Relaxed structures: P63/mmc Zn(0001) on Pm-3m Cu3Au(111)

4 cells of Zn(0001) on 1 of Cu3Au(111), with [1-210] along [10-1]; the film is strained by +0.3% and +0.3% in the plane and −0.8% along its normal. The learned potential PET-MAD placed the film on the substrate, for up to three pairs of terminations. DFT then relaxed up to 6 Å on each side of the interface, with the rest of the substrate held and the rest of the film rigid, and the same atoms of each slab alone.

The interface (Au6Cu18Zn20), relaxed in r2SCAN+rVV10:
44
Lattice="5.2693 0 0 -2.6347 4.5633 0 0 0 35.84" pbc="T T F"
Au 2.637 1.525 6.954
Cu 0.002 1.471 7.069
Cu -1.36 3.833 7.069
Cu 1.362 3.831 7.07
Cu 1.331 0.769 9.153
Cu 3.94 0.771 9.154
Au 0.002 3.044 9.17
Cu 2.636 3.032 9.152
Au 0.001 0.002 11.288
Cu 2.635 0.004 11.29
Cu 1.32 2.282 11.291
Cu 3.948 2.281 11.29
Cu -0.005 1.525 13.431
Au 2.631 1.523 13.429
Cu -1.318 3.803 13.429
Cu 1.311 3.806 13.431
Cu 1.313 0.767 15.573
Cu 3.936 0.769 15.579
Au -0.007 3.045 15.587
Cu 2.626 3.041 15.573
Cu 2.624 0.03 17.731
Au 5.259 0.003 17.697
Cu 1.33 2.272 17.728
Cu 3.918 2.271 17.73
Zn -0.012 3.045 19.817
Zn 1.328 0.775 19.871
Zn 3.921 0.775 19.874
Zn 2.624 3.021 19.871
Zn 2.629 4.563 22.145
Zn -1.319 2.284 22.154
Zn 1.309 2.283 22.157
Zn -0.006 4.558 22.154
Zn 1.31 0.763 24.494
Zn 3.945 0.763 24.494
Zn -0.007 3.045 24.494
Zn 2.628 3.045 24.494
Zn 1.308 2.28 26.778
Zn 3.943 2.28 26.778
Zn -0.009 4.562 26.778
Zn 2.626 4.562 26.778
Zn 1.306 0.757 29.146
Zn 3.941 0.757 29.146
Zn -0.011 3.039 29.146
Zn 2.623 3.039 29.146

The strained slab of P63/mmc Zn(0001) alone (Zn20), relaxed in r2SCAN+rVV10:
20
Lattice="5.2693 0 0 -2.6347 4.5633 0 0 0 22.4" pbc="T T F"
Zn 1.304 0.755 6.478
Zn 3.938 0.755 6.479
Zn -0.014 3.037 6.476
Zn 2.621 3.036 6.478
Zn 1.32 2.267 8.856
Zn 3.955 2.267 8.855
Zn 0.002 4.548 8.855
Zn 2.637 4.549 8.854
Zn 1.315 0.75 11.196
Zn 3.95 0.75 11.196
Zn -0.002 3.031 11.196
Zn 2.632 3.031 11.196
Zn 1.313 2.267 13.479
Zn 3.948 2.267 13.479
Zn -0.004 4.548 13.479
Zn 2.631 4.548 13.479
Zn 1.311 0.744 15.848
Zn 3.945 0.744 15.848
Zn -0.007 3.025 15.848
Zn 2.628 3.025 15.848
